Relaxed structures from a DFT study of the etch step *OH + *OH → *O + H2O(g) (H2O forming from OH and a neighbouring OH; once the site has reacted with 2 HBr) on bare monoclinic ZrO2(-111)

They can include metastable forms and reference structures, such as a clean host or a free molecule. Learned potentials proposed many of the starting structures, and made any amorphous part.

A slab (Br2O71Zr36), relaxed in r2SCAN+rVV10 with the first 36 atoms held:
109
Lattice="11.9703 0 0 -4.9808 11.1149 0 0 0 22.5" pbc="T T F"
O 8 3.23 6
O 2.35 6.94 6
O -3.3 10.64 6
O 10.68 0.44 6.45
O 5.03 4.15 6.45
O -0.62 7.85 6.45
O 4.44 0.53 6.54
O -1.21 4.24 6.54
O 5.11 7.94 6.54
O 8.23 0.66 6.93
Zr 9.53 2.35 6.9
O 2.58 4.36 6.93
Zr 3.88 6.05 6.9
O -3.07 8.07 6.93
Zr -1.77 9.76 6.9
O 1.8 2.03 7.14
O 8.12 5.73 7.14
O 2.47 9.44 7.14
Zr 3.83 2.6 7.16
Zr -1.82 6.3 7.16
Zr 4.5 10.01 7.16
Zr 6.31 0.13 7.43
Zr 0.59 0.35 7.43
Zr 0.66 3.83 7.43
Zr 6.91 4.06 7.43
Zr 6.98 7.54 7.43
Zr 1.26 7.76 7.43
O 5.88 2.14 7.95
O 0.23 5.85 7.95
O 6.55 9.55 7.95
O -0.56 2.26 8.15
O 5.76 5.96 8.15
O 0.11 9.67 8.15
O 8.59 3.1 8.5
O 2.94 6.8 8.5
O -2.71 10.51 8.5
O 3.775 2.965 9.13
O -1.878 6.639 9.14
O 4.446 10.382 9.142
O 6.701 0.211 9.516
O 1.04 3.914 9.519
O 7.366 7.629 9.508
O 0.244 0.319 9.74
O 6.553 4.007 9.739
O 0.919 7.719 9.737
Zr -0.103 5.775 10.048
Zr 6.206 9.486 10.045
Zr 5.557 2.064 10.057
O 4.256 0.464 10.177
O 4.918 7.886 10.177
Zr -0.292 2.31 10.34
O -1.388 4.173 10.27
Zr 6.056 6.002 10.298
Zr 0.399 9.704 10.288
Zr 8.593 3.599 10.523
Zr 2.974 7.325 10.519
Zr -2.673 10.999 10.48
O 9.748 1.731 10.612
O 4.108 5.428 10.634
O -1.563 9.133 10.583
Zr 2.813 3.849 10.737
Zr 8.441 0.145 10.784
Zr -2.858 7.535 10.755
O 1.779 1.883 11.078
O 8.107 5.594 11.062
O 2.461 9.307 11.079
O 7.309 1.985 11.297
O 1.655 5.689 11.291
O -3.999 9.402 11.29
O 4.495 2.871 11.638
O -1.062 6.691 11.647
O 5.238 10.357 11.663
O 6.107 6.617 12.289
O 0.423 10.206 12.312
O -0.207 2.764 12.45
O -2.363 11.067 12.616
O 8.941 3.655 12.67
O 3.253 7.346 12.652
O -3.183 7.479 12.842
O 8.091 0.065 12.883
O 2.464 3.74 12.85
Zr 1.571 1.744 13.227
O 6.462 3.924 13.259
Zr 7.723 5.554 13.396
Zr 2.029 5.756 13.374
Zr 2.133 9.253 13.378
Zr -3.597 9.473 13.371
Zr 7.707 2.086 13.481
Zr 4.529 3.331 13.607
Zr -1.111 7.044 13.62
Zr 5.221 10.718 13.636
O 0.3 0.194 13.674
O 0.92 7.562 13.702
O 0.099 5.19 13.833
O 5.78 1.583 13.916
Zr -1.353 3.627 13.915
Zr 5.129 7.284 13.891
O 6.479 8.954 13.92
Zr -0.473 10.971 13.922
O 9.761 1.579 14.049
O 3.912 5.362 14.235
O -1.72 9.099 14.248
O 3.329 1.722 14.318
O -2.308 5.542 14.278
O 4.002 9.157 14.342
O 6.61 6.338 14.803
O 1.04 10.087 14.808
Br 0.504 2.697 15.699
Br 8.205 3.345 15.863

A slab (Br2O71Zr36), relaxed in r2SCAN+rVV10 with the first 36 atoms held:
109
Lattice="11.9703 0 0 -4.9808 11.1149 0 0 0 22.5" pbc="T T F"
O 8 3.23 6
O 2.35 6.94 6
O -3.3 10.64 6
O 10.68 0.44 6.45
O 5.03 4.15 6.45
O -0.62 7.85 6.45
O 4.44 0.53 6.54
O -1.21 4.24 6.54
O 5.11 7.94 6.54
O 8.23 0.66 6.93
Zr 9.53 2.35 6.9
O 2.58 4.36 6.93
Zr 3.88 6.05 6.9
O -3.07 8.07 6.93
Zr -1.77 9.76 6.9
O 1.8 2.03 7.14
O 8.12 5.73 7.14
O 2.47 9.44 7.14
Zr 3.83 2.6 7.16
Zr -1.82 6.3 7.16
Zr 4.5 10.01 7.16
Zr 6.31 0.13 7.43
Zr 0.59 0.35 7.43
Zr 0.66 3.83 7.43
Zr 6.91 4.06 7.43
Zr 6.98 7.54 7.43
Zr 1.26 7.76 7.43
O 5.88 2.14 7.95
O 0.23 5.85 7.95
O 6.55 9.55 7.95
O -0.56 2.26 8.15
O 5.76 5.96 8.15
O 0.11 9.67 8.15
O 8.59 3.1 8.5
O 2.94 6.8 8.5
O -2.71 10.51 8.5
O 3.769 2.961 9.141
O -1.878 6.651 9.132
O 4.452 10.377 9.14
O 6.701 0.217 9.513
O 1.046 3.906 9.521
O 7.36 7.632 9.508
O 0.251 0.319 9.732
O 6.555 4.011 9.737
O 0.91 7.715 9.749
Zr 5.54 2.072 10.043
Zr 6.208 9.479 10.049
Zr -0.087 5.773 10.058
O 4.253 0.467 10.178
O -1.384 4.164 10.235
O 4.915 7.891 10.201
Zr -0.288 2.298 10.312
Zr 6.04 6.016 10.309
Zr 0.409 9.703 10.302
Zr 8.605 3.618 10.502
Zr 2.957 7.306 10.539
Zr -2.668 10.997 10.482
O 9.742 1.735 10.611
O 4.099 5.428 10.602
O -1.548 9.129 10.617
Zr -2.857 7.53 10.741
Zr 8.449 0.129 10.761
Zr 2.804 3.869 10.775
O 1.788 1.88 11.085
O 8.083 5.603 11.062
O 2.473 9.302 11.071
O 7.303 1.993 11.293
O 1.658 5.68 11.297
O -3.996 9.402 11.289
O -1.149 6.596 11.632
O 4.549 2.921 11.659
O 5.27 10.393 11.659
O 6.07 6.574 12.324
O 0.471 10.29 12.3
O -0.226 2.737 12.426
O 8.942 3.659 12.632
O -2.371 11.066 12.623
O 3.273 7.338 12.675
O -3.18 7.482 12.846
O 8.135 0.067 12.854
O 2.424 3.736 12.883
Zr 1.593 1.748 13.231
O 0.813 7.606 13.324
Zr 7.695 2.058 13.375
Zr 7.704 5.6 13.381
Zr 2.13 9.219 13.392
Zr -3.612 9.476 13.372
Zr 2.062 5.785 13.485
Zr 4.557 3.292 13.632
O 6.583 3.87 13.591
Zr -1.132 7.03 13.598
Zr 5.222 10.753 13.634
O 0.287 0.225 13.698
Zr -1.319 3.648 13.837
O 0.083 5.226 13.823
O 6.466 8.979 13.898
Zr -0.467 10.943 13.922
O 5.824 1.528 13.969
O 4.102 5.25 14.028
Zr 5.082 7.274 13.977
O -1.728 9.088 14.24
O 3.341 1.702 14.33
O 9.578 1.726 14.261
O -2.362 5.465 14.331
O 4.048 9.238 14.287
O 6.656 6.396 14.825
O 1.015 10.015 14.811
Br 0.472 2.73 15.681
Br 2.566 6.988 15.889

A slab (Br2O71Zr36), relaxed in r2SCAN+rVV10 with the first 36 atoms held:
109
Lattice="11.9703 0 0 -4.9808 11.1149 0 0 0 22.5" pbc="T T F"
O 8.003 3.232 6
O 2.352 6.937 6
O -3.298 10.642 6
O 10.682 0.442 6.446
O 5.031 4.147 6.446
O -0.619 7.852 6.446
O 4.436 0.532 6.537
O -1.214 4.237 6.537
O 5.106 7.942 6.537
O 8.232 0.659 6.927
Zr 9.528 2.347 6.899
O 2.582 4.364 6.927
Zr 3.877 6.052 6.899
O -3.069 8.069 6.927
Zr -1.773 9.757 6.899
O 1.8 2.027 7.142
O 8.12 5.732 7.142
O 2.47 9.437 7.142
Zr 3.832 2.599 7.155
Zr -1.819 6.304 7.155
Zr 4.501 10.009 7.155
Zr 6.307 0.128 7.431
Zr 0.589 0.353 7.428
Zr 0.657 3.833 7.431
Zr 6.909 4.058 7.428
Zr 6.976 7.538 7.431
Zr 1.258 7.763 7.428
O 5.876 2.143 7.948
O 0.226 5.848 7.948
O 6.546 9.553 7.948
O -0.562 2.257 8.149
O 5.758 5.962 8.149
O 0.108 9.667 8.149
O 8.593 3.098 8.498
O 2.943 6.803 8.498
O -2.708 10.508 8.498
O 3.77 2.959 9.133
O -1.883 6.656 9.136
O 4.452 10.389 9.136
O 6.702 0.219 9.513
O 1.041 3.906 9.519
O 7.365 7.634 9.51
O 0.247 0.316 9.73
O 6.554 4.015 9.727
O 0.915 7.721 9.758
Zr 5.533 2.065 10.039
Zr -0.097 5.78 10.052
Zr 6.225 9.477 10.055
O 4.257 0.456 10.198
O -1.389 4.16 10.223
O 4.915 7.895 10.191
Zr -0.295 2.296 10.301
Zr 6.04 6.027 10.307
Zr 0.41 9.714 10.333
Zr 8.59 3.628 10.476
Zr 2.957 7.315 10.542
Zr -2.673 10.946 10.475
O 9.741 1.741 10.617
O 4.096 5.437 10.591
O -1.539 9.108 10.6
Zr 2.808 3.887 10.75
Zr 8.451 0.13 10.757
Zr -2.873 7.541 10.78
O 1.822 1.855 11.042
O 8.071 5.611 11.064
O 2.476 9.316 11.088
O 7.295 1.998 11.299
O 1.651 5.68 11.297
O -3.992 9.408 11.304
O 4.554 2.936 11.637
O 5.253 10.379 11.645
O -1.16 6.552 11.65
O 6.05 6.583 12.324
O 0.476 10.281 12.345
O -0.183 2.758 12.421
O 8.94 3.663 12.58
O -2.342 11.037 12.631
O 3.284 7.341 12.667
O 2.42 3.729 12.846
O 8.175 0.102 12.88
O -3.215 7.493 12.883
Zr 1.663 1.714 13.111
O 0.854 7.535 13.344
Zr 7.673 2.061 13.382
Zr 7.678 5.648 13.392
Zr 2.118 9.21 13.399
Zr 2.066 5.759 13.489
Zr -3.557 9.501 13.526
O 0.242 0.332 13.592
Zr 4.573 3.311 13.604
O 6.601 3.88 13.577
Zr -1.105 6.992 13.604
Zr 5.249 10.744 13.606
Zr -1.408 3.641 13.743
O 6.465 9.015 13.86
O 5.833 1.528 13.984
O 0.143 5.09 13.999
O 4.095 5.25 14.01
Zr 5.055 7.304 13.975
O -1.511 8.946 14.004
Zr -0.489 10.912 14.019
O 3.344 1.781 14.282
O 9.625 1.843 14.319
O -2.377 5.438 14.315
O 4.047 9.244 14.277
O 6.633 6.426 14.833
O 1.043 10.009 14.845
Br 2.643 6.985 15.894
Br -2.923 10.555 15.989
